Relaxed structures: Y5TiN6

In Y5TiN6, one N atom in 18 (site 1 of 2) was replaced by O, P or S. All runs used one cell of 36 atoms, in which the atoms and the lattice relaxed.

Y5TiN6 (C2/m), relaxed in PBEsol:
{"group": "C2/m", "cell": {"a": 5.808, "b": 10.058, "c": 5.8, "beta": 109.49}, "sites": [["N", "4i", 0.2342, 0.5, 0.2613], ["N", "8j", 0.2356, 0.3434, 0.7371], ["Ti", "2d", 0, 0.5, 0.5], ["Y", "2a", 0, 0, 0], ["Y", "4g", 0, 0.3349, 0], ["Y", "4h", 0, 0.1667, 0.5]]}

Y5TiN6 (C2/m), relaxed in HSE06:
{"group": "C2/m", "cell": {"a": 5.832, "b": 10.101, "c": 5.821, "beta": 109.48}, "sites": [["N", "4i", 0.2331, 0.5, 0.2623], ["N", "8j", 0.2349, 0.3441, 0.7367], ["Ti", "2d", 0, 0.5, 0.5], ["Y", "2a", 0, 0, 0], ["Y", "4g", 0, 0.3353, 0], ["Y", "4h", 0, 0.1669, 0.5]]}

O substituting for N (site 1 of 2) in Y5TiN6 (C2/m), 1 in 18, relaxed in r2SCAN:
36
Lattice="-0.9623 -5.0572 -5.5092 -0.9623 5.0572 -5.5092 7.8465 0 -5.5346" pbc="T T T"
N 3.899 0 -15.116
N 2.928 -1.602 -12.457
N 0.164 0 -12.481
N 2.928 1.602 -12.457
O 5.857 0 -12.354
Y 6.875 -1.672 -11.022
Y -1.914 0 -11.013
Y 3.889 0 -11
Y 6.875 1.672 -11.022
N -0.886 -1.598 -9.59
N 4.985 -1.6 -9.586
N 1.843 0 -9.57
N -0.886 1.598 -9.59
N 4.985 1.6 -9.586
Ti 0.236 0 -8.382
Y 5.879 -3.368 -8.276
Y 2.981 -1.715 -8.268
Y 2.981 1.715 -8.268
Y 5.879 3.368 -8.276
Ti 5.849 0 -8.248
N 0.934 -1.558 -6.999
N 6.818 -1.607 -6.969
N 4.084 0 -6.986
N 0.934 1.558 -6.999
N 6.818 1.607 -6.969
Y 1.969 -3.36 -5.544
Y 4.919 -1.664 -5.517
Y 1.974 0 -5.528
Y 4.919 1.664 -5.517
Y 1.969 3.36 -5.544
N 3.009 -1.567 -4.066
N -0.076 0 -4.12
N 3.009 1.567 -4.066
Y 0.978 -1.689 -2.77
Ti 3.86 0 -2.777
Y 0.978 1.689 -2.77

O substituting for N (site 1 of 2) in Y5TiN6 (C2/m), 1 in 18, relaxed in PBEsol:
36
Lattice="-0.9558 -5.0175 -5.465 -0.9558 5.0175 -5.465 7.7788 0 -5.4877" pbc="T T T"
N 3.848 0 -14.986
N 2.898 -1.583 -12.363
N 0.156 0 -12.377
N 2.898 1.583 -12.363
O 5.818 0 -12.261
Y 6.813 -1.663 -10.934
Y -1.901 0 -10.928
Y 3.858 0 -10.91
Y 6.813 1.663 -10.934
N -0.879 -1.577 -9.505
N 4.942 -1.588 -9.507
N 1.824 0 -9.493
N -0.879 1.577 -9.505
N 4.942 1.588 -9.507
Ti 0.211 0 -8.316
Y 5.829 -3.342 -8.208
Y 2.952 -1.696 -8.202
Ti 5.816 0 -8.184
Y 2.952 1.696 -8.202
Y 5.829 3.342 -8.208
N 6.757 -1.588 -6.917
N 0.924 -1.549 -6.94
N 4.042 0 -6.925
N 0.924 1.549 -6.94
N 6.757 1.588 -6.917
Y 1.95 -3.333 -5.498
Y 4.873 -1.655 -5.472
Y 1.956 0 -5.484
Y 4.873 1.655 -5.472
Y 1.95 3.333 -5.498
N -0.089 0 -4.075
N 2.983 -1.557 -4.032
N 2.983 1.557 -4.032
Ti 3.845 0 -2.753
Y 0.974 -1.674 -2.745
Y 0.974 1.674 -2.745

O substituting for N (site 1 of 2) in Y5TiN6 (C2/m), 1 in 18, relaxed in HSE06:
36
Lattice="-0.9569 -5.0368 -5.4875 -0.9569 5.0368 -5.4875 7.8223 0 -5.5163" pbc="T T T"
N 3.889 0 -15.059
N 2.92 -1.591 -12.412
N 0.182 0 -12.442
N 2.92 1.591 -12.412
O 5.84 0 -12.305
Y 6.857 -1.663 -10.981
Y -1.903 0 -10.97
Y 3.876 0 -10.959
Y 6.857 1.663 -10.981
N -0.875 -1.585 -9.55
N 4.977 -1.583 -9.541
N 1.83 0 -9.527
N -0.875 1.585 -9.55
N 4.977 1.583 -9.541
Ti 0.249 0 -8.352
Y 5.861 -3.355 -8.245
Y 2.975 -1.711 -8.237
Ti 5.817 0 -8.213
Y 2.975 1.711 -8.237
Y 5.861 3.355 -8.245
N 0.928 -1.541 -6.982
N 4.091 0 -6.972
N 0.928 1.541 -6.982
N 6.792 -1.594 -6.949
N 6.792 1.594 -6.949
Y 1.966 -3.343 -5.525
Y 4.906 -1.659 -5.497
Y 1.971 0 -5.509
Y 4.906 1.659 -5.497
Y 1.966 3.343 -5.525
N -0.073 0 -4.108
N 3.005 -1.548 -4.043
N 3.005 1.548 -4.043
Y 0.974 -1.681 -2.761
Ti 3.835 0 -2.77
Y 0.974 1.681 -2.761

P substituting for N (site 1 of 2) in Y5TiN6 (C2/m), 1 in 18, relaxed in r2SCAN:
36
Lattice="-1.0184 -5.1424 -5.6193 -1.0184 5.1424 -5.6193 7.8462 0 -5.5651" pbc="T T T"
P 6 0 -12.673
Y 3.83 0 -11.132
N 4.865 -1.699 -9.793
N -0.93 -1.557 -9.777
N 1.781 0 -9.752
N -0.93 1.557 -9.777
N 4.865 1.699 -9.793
Ti -0.044 0 -8.745
Y -0.026 -3.414 -8.372
Y 5.723 -3.344 -8.423
Y 2.9 -1.705 -8.37
Y 2.9 1.705 -8.37
Y 5.723 3.344 -8.423
Y -0.026 3.414 -8.372
Ti 6.032 0 -8.257
N 6.777 -1.515 -7.087
N 6.777 1.515 -7.087
N 3.884 -3.411 -6.997
N 0.983 -1.762 -6.975
N 3.944 0 -7.036
N 0.983 1.762 -6.975
N 3.884 3.411 -6.997
Y 1.965 -3.457 -5.678
Y 1.965 3.457 -5.678
Y 4.871 -1.689 -5.603
Y 1.883 0 -5.645
Y 7.831 0 -5.563
Y 4.871 1.689 -5.603
Y -0.951 -1.8 -5.476
Y -0.951 1.8 -5.476
N 3 -1.523 -4.081
N -0.151 0 -4.067
N 5.692 0 -4.115
N 3 1.523 -4.081
Ti 3.81 0 -3.003
N 2.065 0 -1.476

P substituting for N (site 1 of 2) in Y5TiN6 (C2/m), 1 in 18, relaxed in PBEsol:
36
Lattice="-0.9995 -5.0912 -5.5585 -0.9995 5.0912 -5.5585 7.7893 0 -5.521" pbc="T T T"
P 5.963 0 -12.547
Y 3.807 0 -11.032
N 4.85 -1.656 -9.684
N -0.906 -1.548 -9.664
N 1.785 0 -9.654
N -0.906 1.548 -9.664
N 4.85 1.656 -9.684
Ti -0.001 0 -8.607
Y -0.016 -3.387 -8.291
Y 5.703 -3.307 -8.348
Y 2.886 -1.692 -8.297
Y 2.886 1.692 -8.297
Y 5.703 3.307 -8.348
Y -0.016 3.387 -8.291
Ti 5.941 0 -8.195
N 3.85 -3.403 -6.952
N 6.728 -1.512 -7.019
N 3.952 0 -6.983
N 6.728 1.512 -7.019
N 3.85 3.403 -6.952
N 0.976 -1.721 -6.925
N 0.976 1.721 -6.925
Y 1.951 -3.414 -5.609
Y 4.842 -1.679 -5.552
Y 1.886 0 -5.577
Y 4.842 1.679 -5.552
Y 1.951 3.414 -5.609
Y 7.775 0 -5.517
Y -0.932 -1.784 -5.423
Y -0.932 1.784 -5.423
N 5.66 0 -4.083
N 2.984 -1.523 -4.049
N -0.129 0 -4.043
N 2.984 1.523 -4.049
Ti 3.812 0 -2.938
N 2.046 0 -1.456

P substituting for N (site 1 of 2) in Y5TiN6 (C2/m), 1 in 18, relaxed in HSE06:
36
Lattice="-1.0166 -5.1247 -5.6011 -1.0166 5.1247 -5.6011 7.8163 0 -5.5443" pbc="T T T"
P 5.977 0 -12.629
Y 3.815 0 -11.094
N 4.846 -1.692 -9.759
N 4.846 1.692 -9.759
N -0.924 -1.542 -9.741
N 1.763 0 -9.718
N -0.924 1.542 -9.741
Ti -0.045 0 -8.723
Y 5.698 -3.334 -8.393
Y 5.698 3.334 -8.393
Y -0.028 -3.401 -8.344
Y 2.89 -1.699 -8.339
Y 2.89 1.699 -8.339
Y -0.028 3.401 -8.344
Ti 6.02 0 -8.226
N 6.746 -1.498 -7.069
N 6.746 1.498 -7.069
N 3.867 -3.399 -6.973
N 0.975 -1.752 -6.952
N 3.929 0 -7.011
N 0.975 1.752 -6.952
N 3.867 3.399 -6.973
Y 1.956 -3.446 -5.663
Y 1.956 3.446 -5.663
Y 4.851 -1.682 -5.584
Y 1.872 0 -5.629
Y 4.851 1.682 -5.584
Y -0.95 -1.795 -5.457
Y 7.803 0 -5.543
Y -0.95 1.795 -5.457
N 2.992 -1.506 -4.062
N 5.659 0 -4.094
N 2.992 1.506 -4.062
N -0.162 0 -4.041
Ti 3.792 0 -3
N 2.064 0 -1.477

S substituting for N (site 1 of 2) in Y5TiN6 (C2/m), 1 in 18, relaxed in r2SCAN:
36
Lattice="-1.0016 -5.1212 -5.5863 -1.0016 5.1212 -5.5863 7.8555 0 -5.5575" pbc="T T T"
Y 5.851 0 -16.714
S 6.002 0 -12.61
Y 3.819 0 -11.08
N 4.902 -1.666 -9.746
N -0.912 -1.579 -9.713
N 1.804 0 -9.708
N -0.912 1.579 -9.713
N 4.902 1.666 -9.746
Ti 0.083 0 -8.64
Y 5.749 -3.319 -8.4
Y 5.749 3.319 -8.4
Y -0.009 -3.402 -8.341
Y 2.924 -1.709 -8.338
Y 2.924 1.709 -8.338
Y -0.009 3.402 -8.341
Ti 6.004 0 -8.246
N 6.793 -1.542 -7.058
N 6.793 1.542 -7.058
N 3.893 -3.423 -6.983
N 0.962 -1.694 -6.987
N 3.987 0 -7.016
N 0.962 1.694 -6.987
N 3.893 3.423 -6.983
Y 1.966 -3.425 -5.639
Y 4.887 -1.675 -5.582
Y 1.907 0 -5.61
Y 4.887 1.675 -5.582
Y 1.966 3.425 -5.639
Y -0.938 -1.803 -5.451
Y -0.938 1.803 -5.451
N 3.009 -1.533 -4.072
N -0.14 0 -4.081
N 5.752 0 -4.109
N 3.009 1.533 -4.072
Ti 3.813 0 -2.937
N 2.086 0 -1.476

S substituting for N (site 1 of 2) in Y5TiN6 (C2/m), 1 in 18, relaxed in PBEsol:
36
Lattice="-0.9869 -5.0727 -5.5291 -0.9869 5.0727 -5.5291 7.7964 0 -5.5107" pbc="T T T"
Y 5.819 0 -16.556
N 0.088 0 -12.511
S 5.961 0 -12.488
Y 3.794 0 -10.983
N -0.896 -1.565 -9.606
N 4.883 -1.625 -9.638
N 1.799 0 -9.61
N -0.896 1.565 -9.606
N 4.883 1.625 -9.638
Ti 0.108 0 -8.51
Y -0.003 -3.378 -8.262
Y 5.725 -3.288 -8.322
Y 2.906 -1.697 -8.267
Y 2.906 1.697 -8.267
Y 5.725 3.288 -8.322
Y -0.003 3.378 -8.262
Ti 5.909 0 -8.189
N 6.743 -1.539 -6.988
N 3.987 0 -6.964
N 6.743 1.539 -6.988
N 3.855 -3.415 -6.937
N 0.952 -1.655 -6.938
N 0.952 1.655 -6.938
N 3.855 3.415 -6.937
Y 1.951 -3.386 -5.572
Y 1.951 3.386 -5.572
Y 4.854 -1.667 -5.53
Y 1.91 0 -5.545
Y 4.854 1.667 -5.53
Y -0.924 -1.783 -5.402
Y -0.924 1.783 -5.402
N -0.12 0 -4.057
N 5.709 0 -4.073
N 2.989 -1.536 -4.041
N 2.989 1.536 -4.041
Ti 3.82 0 -2.875

S substituting for N (site 1 of 2) in Y5TiN6 (C2/m), 1 in 18, relaxed in HSE06:
36
Lattice="-0.9997 -5.1032 -5.5671 -0.9997 5.1032 -5.5671 7.8242 0 -5.5355" pbc="T T T"
Y 5.827 0 -16.652
S 5.979 0 -12.563
Y 3.803 0 -11.04
N 4.88 -1.663 -9.712
N -0.906 -1.564 -9.674
N 1.783 0 -9.671
N -0.906 1.564 -9.674
N 4.88 1.663 -9.712
Ti 0.081 0 -8.621
Y 5.722 -3.311 -8.37
Y 5.722 3.311 -8.37
Y -0.011 -3.386 -8.311
Y 2.914 -1.702 -8.306
Y 2.914 1.702 -8.306
Y -0.011 3.386 -8.311
Ti 5.997 0 -8.207
N 3.875 -3.411 -6.956
N 0.953 -1.684 -6.963
N 6.76 -1.522 -7.042
N 3.972 0 -6.992
N 6.76 1.522 -7.042
N 0.953 1.684 -6.963
N 3.875 3.411 -6.956
Y 1.957 -3.411 -5.623
Y 4.867 -1.667 -5.561
Y 1.894 0 -5.593
Y 4.867 1.667 -5.561
Y 1.957 3.411 -5.623
Y -0.937 -1.799 -5.429
Y -0.937 1.799 -5.429
N -0.156 0 -4.053
N 5.724 0 -4.089
N 3 -1.514 -4.049
N 3 1.514 -4.049
Ti 3.784 0 -2.93
N 2.094 0 -1.484
